Relaxed structures from a DFT study of interstitial W in SiC (P63mc)

They can include metastable forms and reference structures, such as a clean host or a free molecule. Learned potentials proposed many of the starting structures, and made any amorphous part.

A periodic cell (C200Si200W), relaxed in HSE06:
401
Lattice="15.3638 0 0 -7.6819 13.3055 0 0 0 20.1123" pbc="T T T"
Si 10.754 2.663 0
Si 9.219 5.322 0
Si 12.289 5.322 0
Si 1.536 7.983 -0.002
Si 4.609 7.983 -0.002
Si 3.072 10.645 -0.002
C 3.072 0 1.876
C 9.219 0 1.885
C 12.29 0 1.885
C -1.537 2.661 1.887
C 1.539 2.663 1.874
C 4.606 2.663 1.874
C 7.681 2.661 1.887
C 10.754 2.663 1.889
C -0.001 5.323 1.885
C 3.072 5.323 1.883
C 6.146 5.323 1.885
C 9.22 5.321 1.889
C 12.289 5.321 1.889
C -4.61 7.983 1.887
C -1.537 7.983 1.885
C 1.536 7.983 1.885
C 4.609 7.983 1.885
C 7.681 7.983 1.885
C -3.07 10.646 1.874
C 0 10.644 1.883
C 3.072 10.645 1.885
C 6.144 10.644 1.883
C 9.215 10.646 1.874
C -1.536 13.302 1.874
C 7.681 13.302 1.874
Si 0.008 1.769 2.495
Si 3.072 1.774 2.503
Si 6.137 1.769 2.495
Si 9.22 1.773 2.515
Si 12.288 1.773 2.515
Si -1.537 4.438 2.515
Si 1.536 4.435 2.51
Si 4.608 4.435 2.51
Si 7.682 4.438 2.515
Si 10.754 4.435 2.525
Si -3.071 7.095 2.515
Si 0 7.097 2.515
Si 3.072 7.096 2.513
Si 6.145 7.097 2.515
Si 9.216 7.095 2.515
Si -4.61 9.767 2.495
Si -1.537 9.758 2.51
Si 1.536 9.757 2.513
Si 4.609 9.757 2.513
Si 7.681 9.758 2.51
Si -6.146 12.419 2.503
Si -3.074 12.419 2.503
Si -0.001 12.418 2.51
Si 3.072 12.418 2.515
Si 6.145 12.418 2.51
C 0.019 1.763 4.376
C 3.072 1.772 4.393
C 6.126 1.763 4.376
C 9.219 1.774 4.411
C 12.29 1.774 4.411
C -1.537 4.436 4.411
C 1.536 4.434 4.402
C 4.608 4.434 4.402
C 7.682 4.436 4.411
C 10.754 4.435 4.427
C -3.073 7.096 4.411
C -0.001 7.096 4.408
C 3.072 7.096 4.405
C 6.145 7.096 4.408
C 9.217 7.096 4.411
C -4.61 9.78 4.376
C -1.538 9.758 4.402
C 1.536 9.758 4.405
C 4.609 9.758 4.405
C 7.682 9.758 4.402
C -6.144 12.42 4.393
C -3.075 12.42 4.393
C -0.002 12.419 4.402
C 3.072 12.419 4.408
C 6.146 12.419 4.402
Si 3.072 0 5.017
Si -1.508 2.645 4.976
Si 7.653 2.645 4.976
Si 1.543 2.658 5.016
Si 4.602 2.658 5.016
Si 0.003 5.322 5.03
Si 3.072 5.322 5.026
Si 6.141 5.323 5.03
Si -4.61 8.016 4.976
Si -1.535 7.986 5.03
Si 1.537 7.984 5.028
Si 4.608 7.984 5.028
Si 7.679 7.986 5.03
Si -0.001 10.645 5.026
Si 3.072 10.644 5.028
Si 6.145 10.645 5.026
Si -6.147 10.652 5.016
Si -3.072 10.652 5.016
Si -7.676 13.301 5.016
Si -1.543 13.301 5.016
Si 1.534 13.302 5.03
Si 4.61 13.302 5.03
Si 10.754 2.665 5.052
Si 9.221 5.32 5.052
Si 12.287 5.32 5.052
C -1.417 2.592 6.841
C 7.561 2.592 6.841
C -4.61 8.122 6.841
C 3.072 0 6.904
C 1.556 2.654 6.902
C 4.588 2.654 6.902
C 0.01 5.322 6.917
C 3.072 5.322 6.912
C 6.135 5.322 6.917
C -1.532 7.993 6.917
C 1.538 7.984 6.914
C 4.607 7.984 6.914
C 7.677 7.993 6.917
C -0.001 10.645 6.912
C 3.072 10.643 6.914
C 6.146 10.645 6.912
C -6.15 10.666 6.902
C -3.069 10.666 6.902
C -7.666 13.292 6.902
C -1.553 13.292 6.902
C 1.53 13.297 6.917
C 4.614 13.297 6.917
C 10.754 2.637 6.957
C -3.052 5.334 6.957
C 9.197 5.334 6.957
Si 7.654 0.845 7.543
Si 13.855 0.844 7.543
Si 1.543 0.883 7.54
Si 4.602 0.883 7.54
Si 8.985 3.413 7.514
Si 12.524 3.414 7.514
Si 0.05 3.546 7.543
Si 3.072 3.547 7.54
Si 6.094 3.546 7.543
Si 1.542 6.211 7.544
Si 4.603 6.211 7.544
Si 10.754 6.479 7.514
Si -3.05 8.915 7.543
Si 0.004 8.875 7.544
Si 3.072 8.87 7.544
Si 6.14 8.875 7.544
Si 9.195 8.915 7.543
Si -4.61 11.539 7.54
Si -1.538 11.532 7.54
Si 1.535 11.525 7.544
Si 4.61 11.525 7.544
Si 7.683 11.532 7.54
Si 10.754 0.867 7.565
Si -1.519 6.22 7.565
Si 7.664 6.22 7.565
W 10.754 4.435 8.412
C 1.541 0.884 9.433
C 4.604 0.884 9.433
C 7.658 0.865 9.432
C 10.754 0.865 9.442
C 13.85 0.865 9.432
C 0.03 3.539 9.432
C 3.072 3.548 9.432
C 6.114 3.539 9.432
C 9.073 3.464 9.444
C 12.436 3.465 9.444
C -1.518 6.22 9.443
C 1.54 6.21 9.435
C 4.604 6.21 9.435
C 7.663 6.22 9.442
C 10.754 6.377 9.444
C -3.066 8.902 9.432
C 0.003 8.874 9.435
C 3.072 8.87 9.435
C 6.142 8.874 9.435
C 9.21 8.902 9.432
C -4.61 11.537 9.433
C -1.537 11.532 9.432
C 1.535 11.527 9.435
C 4.61 11.527 9.435
C 7.682 11.532 9.432
Si 3.072 0 10.057
Si -1.485 2.631 10.074
Si 7.63 2.631 10.074
Si 10.754 2.63 10.072
Si 1.551 2.657 10.059
Si 4.594 2.657 10.059
Si -3.046 5.338 10.072
Si 0.009 5.316 10.056
Si 3.072 5.322 10.056
Si 6.136 5.316 10.056
Si 9.191 5.338 10.072
Si -4.61 8.043 10.074
Si -1.537 7.994 10.056
Si 1.537 7.984 10.056
Si 4.608 7.984 10.056
Si 7.682 7.994 10.056
Si -0.001 10.645 10.056
Si 3.072 10.644 10.056
Si 6.146 10.645 10.056
Si -6.149 10.66 10.059
Si -3.07 10.66 10.059
Si -7.671 13.295 10.059
Si -1.548 13.295 10.059
Si 1.526 13.301 10.056
Si 4.618 13.301 10.056
C 3.072 0 11.945
C 9.214 -0.001 11.941
C 12.295 -0.001 11.941
C 1.541 2.658 11.946
C 4.604 2.658 11.946
C 10.754 2.662 11.941
C 0.003 5.319 11.941
C 3.072 5.321 11.942
C 6.142 5.319 11.941
C 9.219 5.322 11.941
C 12.29 5.322 11.941
C -1.538 7.987 11.941
C 1.536 7.983 11.941
C 4.609 7.983 11.941
C 7.683 7.987 11.941
C -0.002 10.645 11.942
C 3.072 10.645 11.941
C 6.146 10.645 11.942
C -6.145 10.651 11.946
C -3.074 10.651 11.946
C -7.677 13.303 11.946
C -1.542 13.303 11.946
C -1.515 2.649 11.956
C 7.66 2.649 11.956
C -4.61 8.008 11.956
Si 0.011 1.767 12.583
Si 3.072 1.772 12.575
Si 6.134 1.767 12.583
Si 9.209 1.773 12.566
Si 12.299 1.773 12.566
Si -1.531 4.428 12.566
Si 1.538 4.433 12.571
Si 4.607 4.433 12.571
Si 7.676 4.428 12.566
Si 10.754 4.435 12.553
Si -3.077 7.105 12.566
Si -0.002 7.096 12.567
Si 3.072 7.096 12.569
Si 6.146 7.096 12.567
Si 9.221 7.105 12.566
Si -4.61 9.771 12.583
Si -1.538 9.76 12.571
Si 1.535 9.758 12.569
Si 4.609 9.758 12.569
Si 7.683 9.76 12.571
Si -6.144 12.419 12.575
Si -3.075 12.419 12.575
Si -0.004 12.419 12.571
Si 3.072 12.42 12.567
Si 6.148 12.418 12.571
C 0.004 1.772 14.471
C 3.072 1.773 14.466
C 6.141 1.772 14.471
C 9.218 1.774 14.459
C 12.291 1.774 14.459
C -1.537 4.435 14.459
C 1.536 4.434 14.463
C 4.608 4.434 14.463
C 7.682 4.435 14.459
C 10.754 4.435 14.453
C -3.073 7.096 14.459
C -0.001 7.096 14.46
C 3.072 7.096 14.461
C 6.145 7.096 14.46
C 9.218 7.096 14.459
C -4.61 9.763 14.471
C -1.537 9.758 14.463
C 1.536 9.757 14.461
C 4.609 9.757 14.461
C 7.682 9.758 14.463
C -6.145 12.419 14.466
C -3.074 12.419 14.466
C -0.001 12.419 14.463
C 3.072 12.419 14.46
C 6.146 12.419 14.463
Si 0 -0.001 15.087
Si 3.072 0 15.086
Si 6.144 -0.001 15.087
Si 9.218 0.001 15.081
Si 12.291 0.001 15.081
Si -1.536 2.661 15.081
Si 1.537 2.661 15.087
Si 4.607 2.661 15.087
Si 7.681 2.661 15.081
Si 10.754 2.663 15.078
Si -0.001 5.322 15.081
Si 3.072 5.322 15.082
Si 6.146 5.322 15.081
Si 9.219 5.321 15.078
Si 12.289 5.321 15.078
Si -4.61 7.984 15.081
Si -1.537 7.983 15.081
Si 1.536 7.983 15.081
Si 4.609 7.983 15.081
Si 7.682 7.983 15.081
Si -6.147 10.646 15.087
Si -3.073 10.646 15.087
Si 0 10.644 15.082
Si 3.072 10.645 15.081
Si 6.145 10.644 15.082
C 3.072 0 16.97
C 6.146 -0.001 16.971
C 9.218 0 16.968
C 12.29 0 16.968
C 15.363 -0.001 16.971
C -1.537 2.662 16.968
C 1.536 2.662 16.971
C 4.609 2.662 16.971
C 7.682 2.662 16.968
C 10.754 2.662 16.967
C -3.074 5.322 16.967
C -0.001 5.323 16.968
C 3.072 5.323 16.968
C 6.146 5.323 16.968
C 9.218 5.322 16.967
C -4.61 7.983 16.968
C -1.537 7.983 16.968
C 1.536 7.983 16.968
C 4.609 7.983 16.968
C 7.682 7.983 16.968
C -3.072 10.644 16.971
C 0.001 10.644 16.969
C 3.072 10.645 16.968
C 6.144 10.644 16.969
C 9.217 10.644 16.971
Si 1.536 0.887 17.596
Si 4.609 0.887 17.596
Si 7.683 0.888 17.596
Si 10.754 0.888 17.596
Si 13.826 0.888 17.596
Si -0.002 3.549 17.596
Si 3.072 3.55 17.596
Si 6.146 3.549 17.596
Si 9.219 3.549 17.596
Si 12.29 3.549 17.596
Si -1.538 6.209 17.596
Si 1.535 6.21 17.596
Si 4.609 6.21 17.596
Si 7.683 6.209 17.596
Si 10.754 6.209 17.596
Si -3.073 8.869 17.596
Si 0 8.87 17.596
Si 3.072 8.87 17.597
Si 6.145 8.87 17.596
Si 9.218 8.869 17.596
Si -4.61 11.531 17.596
Si -1.535 11.531 17.596
Si 1.536 11.532 17.596
Si 4.608 11.532 17.596
Si 7.68 11.531 17.596
C 1.535 0.887 19.486
C 4.609 0.887 19.486
C 7.683 0.888 19.489
C 10.754 0.889 19.49
C 13.826 0.888 19.489
C -0.002 3.549 19.489
C 6.146 3.549 19.489
C 9.219 3.549 19.49
C 12.29 3.549 19.49
C 3.072 3.55 19.485
C -1.538 6.209 19.49
C 1.535 6.21 19.489
C 4.609 6.21 19.489
C 7.683 6.209 19.49
C 10.754 6.208 19.49
C -3.073 8.869 19.489
C -0.001 8.87 19.489
C 3.072 8.87 19.49
C 6.145 8.87 19.489
C 9.218 8.869 19.489
C -4.61 11.531 19.486
C -1.535 11.53 19.485
C 1.536 11.532 19.489
C 4.608 11.532 19.489
C 7.68 11.53 19.485
Si 3.072 0 20.104
Si 9.218 0.001 20.11
Si 12.29 0.001 20.11
Si -1.538 2.662 20.11
Si 1.537 2.663 20.103
Si 4.608 2.663 20.103
Si 7.683 2.662 20.11
Si -0.001 5.322 20.11
Si 3.072 5.323 20.109
Si 6.146 5.322 20.11
Si -4.61 7.982 20.11
Si -1.537 7.983 20.11
Si 7.682 7.983 20.11
Si -3.071 10.645 20.103
Si 0 10.644 20.109
Si 6.144 10.644 20.109
Si 9.216 10.645 20.103
Si -1.536 13.304 20.103
Si 7.681 13.304 20.103

A periodic cell (C200Si200W, charge +2), relaxed in DD-r2SCAN (15.1% exact exchange):
401
Lattice="15.3472 0 0 -7.6736 13.291 0 0 0 20.0951" pbc="T T T"
C 9.212 5.213 1.839
C -4.575 7.956 1.84
C -6.141 10.671 1.838
C -2.952 10.701 1.817
C 6.05 10.689 1.838
C -0.004 0.006 1.881
C 3.077 0.008 1.88
C 6.151 0.012 1.876
C 9.209 0.001 1.878
C 12.267 0.011 1.877
C 7.672 2.646 1.878
C 10.747 2.644 1.877
C -1.535 2.658 1.882
C 1.536 2.66 1.883
C 4.608 2.661 1.882
C -3.067 5.311 1.881
C 0.002 5.317 1.883
C 3.071 5.317 1.884
C 6.142 5.317 1.887
C -1.525 7.977 1.88
C 1.538 7.977 1.882
C 4.606 7.978 1.886
C 7.674 7.975 1.884
C 0.016 10.638 1.876
C 3.058 10.638 1.878
Si -4.443 9.841 2.129
Si 9.198 6.886 2.414
Si 7.494 9.84 2.405
Si 0 1.783 2.513
Si 3.072 1.784 2.513
Si 6.141 1.774 2.512
Si 9.209 1.766 2.513
Si 12.278 1.773 2.512
Si -1.526 4.426 2.513
Si 1.536 4.431 2.514
Si 4.599 4.429 2.515
Si 7.651 4.393 2.516
Si 10.77 4.391 2.515
Si -3.037 7.074 2.512
Si 0.011 7.085 2.513
Si 3.065 7.085 2.515
Si 6.121 7.078 2.53
Si -1.485 9.743 2.513
Si 1.537 9.748 2.512
Si 4.559 9.746 2.516
Si -6.135 12.442 2.511
Si 0.007 12.409 2.512
Si 3.064 12.409 2.512
Si 6.118 12.449 2.514
Si -3.048 12.451 2.513
W 9.302 8.918 3.366
C -0.002 1.776 4.402
C 3.068 1.773 4.402
C 6.137 1.77 4.402
C 9.207 1.769 4.402
C 12.277 1.772 4.402
C -1.532 4.426 4.402
C 1.534 4.43 4.403
C 4.598 4.424 4.404
C 7.671 4.422 4.404
C 10.744 4.421 4.402
C -3.056 7.073 4.398
C 0 7.088 4.402
C 3.061 7.087 4.404
C 6.109 7.071 4.412
C -1.535 9.749 4.399
C 1.532 9.746 4.402
C 4.596 9.749 4.403
C -6.146 12.424 4.398
C -3.067 12.404 4.399
C 0 12.405 4.401
C 3.066 12.406 4.402
C 6.131 12.41 4.402
C 9.174 7.045 4.482
C 7.618 9.736 4.482
C -4.578 9.758 4.585
Si 3.077 0.011 5.031
Si 6.146 0.003 5.03
Si 9.207 -0.001 5.029
Si 12.267 0.005 5.031
Si 15.332 0.016 5.032
Si 7.672 2.647 5.032
Si 10.742 2.647 5.031
Si 1.533 2.66 5.028
Si 4.602 2.655 5.029
Si 13.811 2.657 5.028
Si 0.001 5.314 5.028
Si 3.065 5.314 5.029
Si 6.127 5.295 5.035
Si 12.284 5.295 5.032
Si -1.522 7.976 5.031
Si 1.531 7.975 5.029
Si 4.58 7.975 5.035
Si 0.006 10.638 5.03
Si 3.058 10.638 5.031
Si 9.208 5.277 5.051
Si -4.525 7.921 5.12
Si 7.583 7.922 5.122
Si -6.146 10.728 5.118
Si -3.037 10.652 5.07
Si 6.104 10.652 5.05
C 9.206 -0.001 6.91
C 12.274 0 6.911
C 15.342 0.001 6.911
C 1.533 2.657 6.909
C 4.602 2.656 6.909
C 7.671 2.654 6.911
C 10.741 2.655 6.911
C 13.811 2.657 6.909
C -0.002 5.316 6.909
C 3.067 5.315 6.909
C 6.136 5.311 6.914
C 9.206 5.305 6.924
C 12.276 5.312 6.911
C -1.537 7.975 6.91
C 1.531 7.974 6.909
C 4.598 7.975 6.914
C -3.062 10.637 6.937
C -0.002 10.633 6.911
C 3.065 10.633 6.911
C 6.129 10.636 6.923
C -4.605 13.289 6.91
C -1.536 13.29 6.911
C 7.66 7.966 6.96
C 10.746 7.958 6.961
C 9.197 10.643 6.959
Si 1.532 0.888 7.543
Si 4.605 0.887 7.543
Si 7.673 0.884 7.543
Si 10.739 0.884 7.543
Si 13.807 0.889 7.543
Si -0.001 3.544 7.541
Si 3.067 3.543 7.541
Si 6.136 3.538 7.545
Si 12.277 3.538 7.544
Si -1.534 6.199 7.543
Si 1.533 6.201 7.541
Si 4.599 6.2 7.545
Si 0.001 8.861 7.543
Si 3.062 8.861 7.545
Si 1.532 11.519 7.543
Si 4.592 11.524 7.55
Si 9.206 3.531 7.55
Si 7.668 6.182 7.565
Si 10.743 6.178 7.568
Si -3.057 8.863 7.565
Si 6.119 8.866 7.565
Si 9.203 8.857 7.566
Si -4.596 11.529 7.565
Si -1.526 11.524 7.555
Si 7.653 11.531 7.567
C 1.533 0.885 9.429
C 4.603 0.885 9.429
C 7.672 0.885 9.429
C 10.741 0.885 9.429
C 13.81 0.886 9.429
C -0.001 3.544 9.427
C 3.068 3.544 9.427
C 6.137 3.542 9.43
C 9.207 3.54 9.434
C 12.276 3.542 9.429
C -1.537 6.202 9.429
C 1.533 6.202 9.428
C 4.603 6.202 9.43
C 7.672 6.196 9.443
C 10.741 6.195 9.444
C -3.069 8.861 9.442
C -0.002 8.86 9.429
C 3.066 8.86 9.43
C 6.133 8.863 9.442
C 9.206 8.86 9.442
C -4.604 11.52 9.442
C -1.533 11.52 9.437
C 1.533 11.518 9.429
C 4.599 11.52 9.433
C 7.666 11.521 9.443
Si -0.003 0.004 10.057
Si 3.068 0.004 10.056
Si 6.138 0.001 10.054
Si 9.207 -0.001 10.051
Si 12.275 0.001 10.053
Si -1.535 2.658 10.051
Si 1.533 2.659 10.05
Si 4.602 2.658 10.051
Si 7.671 2.655 10.053
Si 10.743 2.655 10.053
Si -3.067 5.312 10.057
Si 0 5.315 10.05
Si 3.067 5.315 10.051
Si 6.134 5.312 10.057
Si 9.206 5.309 10.062
Si -1.532 7.972 10.056
Si 1.533 7.973 10.051
Si 4.598 7.973 10.057
Si 7.668 7.972 10.06
Si 10.743 7.971 10.06
Si -3.067 10.634 10.06
Si 0.001 10.632 10.054
Si 3.066 10.632 10.053
Si 6.131 10.635 10.062
Si 9.205 10.635 10.06
C -0.001 0.002 11.936
C 3.068 0.002 11.935
C 6.138 0.001 11.934
C 9.208 0 11.932
C 12.277 0 11.933
C -1.535 2.658 11.932
C 1.534 2.659 11.932
C 4.603 2.658 11.932
C 7.672 2.658 11.934
C 10.743 2.658 11.934
C -3.068 5.315 11.936
C 0 5.316 11.932
C 3.068 5.316 11.933
C 6.136 5.315 11.936
C 9.207 5.314 11.939
C -4.605 7.973 11.938
C -1.534 7.973 11.935
C 1.534 7.973 11.932
C 4.602 7.973 11.936
C 7.672 7.974 11.938
C -6.14 10.633 11.938
C -3.069 10.633 11.938
C 0 10.632 11.934
C 3.068 10.632 11.933
C 6.136 10.633 11.939
Si 0 1.774 12.561
Si 3.068 1.774 12.561
Si 6.137 1.773 12.559
Si 9.208 1.772 12.56
Si 12.278 1.773 12.56
Si -1.533 4.429 12.561
Si 1.534 4.43 12.56
Si 4.602 4.43 12.562
Si 7.671 4.429 12.562
Si 10.744 4.429 12.562
Si -3.068 7.087 12.561
Si 0.001 7.087 12.561
Si 3.067 7.087 12.562
Si 6.136 7.087 12.562
Si 9.207 7.087 12.563
Si -4.604 9.747 12.562
Si -1.533 9.746 12.561
Si 1.535 9.745 12.559
Si 4.601 9.746 12.562
Si 7.671 9.747 12.562
Si -6.14 12.407 12.561
Si -3.07 12.407 12.56
Si 0 12.405 12.559
Si 3.069 12.405 12.56
Si 6.138 12.407 12.562
C 0.001 1.774 14.45
C 3.069 1.775 14.45
C 6.138 1.774 14.447
C 9.208 1.773 14.449
C 12.279 1.773 14.448
C -1.533 4.43 14.45
C -3.068 7.088 14.45
C 0.002 7.088 14.45
C -1.533 9.746 14.449
C 1.536 9.745 14.447
C -6.139 12.407 14.45
C -3.069 12.407 14.449
C 0 12.405 14.447
C 3.07 12.405 14.449
C 1.535 4.431 14.451
C 4.603 4.431 14.451
C 7.672 4.43 14.451
C 10.744 4.43 14.45
C 3.069 7.088 14.451
C 6.138 7.088 14.451
C 9.208 7.088 14.451
C -4.604 9.747 14.45
C 4.603 9.746 14.45
C 7.673 9.747 14.451
C 6.139 12.406 14.45
Si 0 0.004 15.065
Si 3.07 0.004 15.064
Si 6.14 0.004 15.061
Si 9.209 0 15.065
Si 12.277 0.002 15.064
Si -1.534 2.659 15.068
Si 1.535 2.66 15.069
Si 4.604 2.66 15.068
Si 7.673 2.658 15.064
Si 10.745 2.657 15.064
Si -3.067 5.315 15.065
Si 0.002 5.316 15.069
Si 3.069 5.316 15.07
Si 6.137 5.316 15.068
Si 9.208 5.315 15.064
Si -4.603 7.974 15.061
Si -1.531 7.974 15.064
Si 1.536 7.974 15.068
Si 4.603 7.974 15.068
Si 7.672 7.974 15.063
Si -6.139 10.635 15.061
Si -3.067 10.635 15.061
Si 0.003 10.632 15.061
Si 3.068 10.632 15.064
Si 6.137 10.634 15.064
C 3.071 0.005 16.949
C 6.141 0.006 16.945
C 12.278 0.003 16.949
C 7.672 2.658 16.949
C 10.746 2.657 16.949
C -4.602 7.974 16.949
C -1.53 7.974 16.95
C -6.138 10.636 16.949
C -3.064 10.636 16.948
C 0.006 10.632 16.945
C 3.069 10.632 16.949
C 0.001 0.005 16.95
C 9.209 0.001 16.95
C -1.533 2.659 16.954
C 1.536 2.66 16.955
C 4.605 2.66 16.954
C -3.065 5.315 16.95
C 0.002 5.317 16.955
C 3.07 5.317 16.956
C 6.138 5.317 16.955
C 9.208 5.314 16.951
C 1.537 7.975 16.954
C 4.604 7.974 16.955
C 7.673 7.974 16.951
C 6.137 10.634 16.951
Si 1.536 0.89 17.576
Si 4.607 0.89 17.574
Si 7.676 0.888 17.573
Si 10.743 0.887 17.574
Si 13.812 0.889 17.576
Si 0.001 3.545 17.58
Si 3.07 3.546 17.58
Si 6.14 3.544 17.578
Si 9.209 3.536 17.565
Si 12.28 3.543 17.576
Si -1.531 6.202 17.576
Si 1.536 6.203 17.58
Si 4.604 6.202 17.58
Si 7.672 6.201 17.57
Si 10.747 6.196 17.562
Si -3.061 8.86 17.559
Si 0.004 8.862 17.574
Si 3.07 8.862 17.578
Si 6.136 8.861 17.57
Si 9.208 8.861 17.557
Si -4.6 11.527 17.559
Si -1.52 11.527 17.555
Si 1.537 11.521 17.573
Si 4.597 11.524 17.565
Si 7.67 11.526 17.561
C -1.506 11.536 19.442
C 1.536 0.888 19.471
C 4.608 0.889 19.469
C 7.678 0.888 19.466
C 10.743 0.886 19.466
C 13.812 0.888 19.47
C 0.001 3.545 19.473
C 3.071 3.546 19.473
C 6.141 3.546 19.472
C 9.21 3.529 19.455
C 12.279 3.543 19.47
C -1.533 6.203 19.471
C 1.537 6.204 19.473
C 4.606 6.204 19.475
C 7.676 6.201 19.471
C 10.746 6.192 19.457
C -3.061 8.865 19.456
C 0.004 8.863 19.469
C 3.072 8.863 19.472
C 6.139 8.864 19.471
C 9.209 8.861 19.456
C -4.597 11.525 19.456
C 1.539 11.522 19.466
C 4.591 11.528 19.455
C 7.666 11.527 19.457
Si 9.21 5.289 20.04
Si 10.746 7.964 20.029
Si 6.116 10.649 20.039
Si 9.201 10.642 20.028
Si -3.026 10.658 20.005
Si -0.002 0.01 20.085
Si 3.074 0.011 20.083
Si 6.147 0.011 20.083
Si 9.21 0.002 20.087
Si 12.274 0.007 20.084
Si -1.533 2.66 20.09
Si 1.536 2.662 20.091
Si 4.605 2.662 20.09
Si 7.673 2.654 20.085
Si 10.747 2.652 20.084
Si -3.062 5.311 20.085
Si 0.004 5.316 20.091
Si 3.069 5.317 20.092
Si 6.136 5.314 20.09
Si -1.524 7.973 20.084
Si 1.538 7.974 20.09
Si 4.6 7.973 20.09
Si 7.676 7.976 20.061
Si 0.013 10.635 20.083
Si 3.065 10.635 20.085
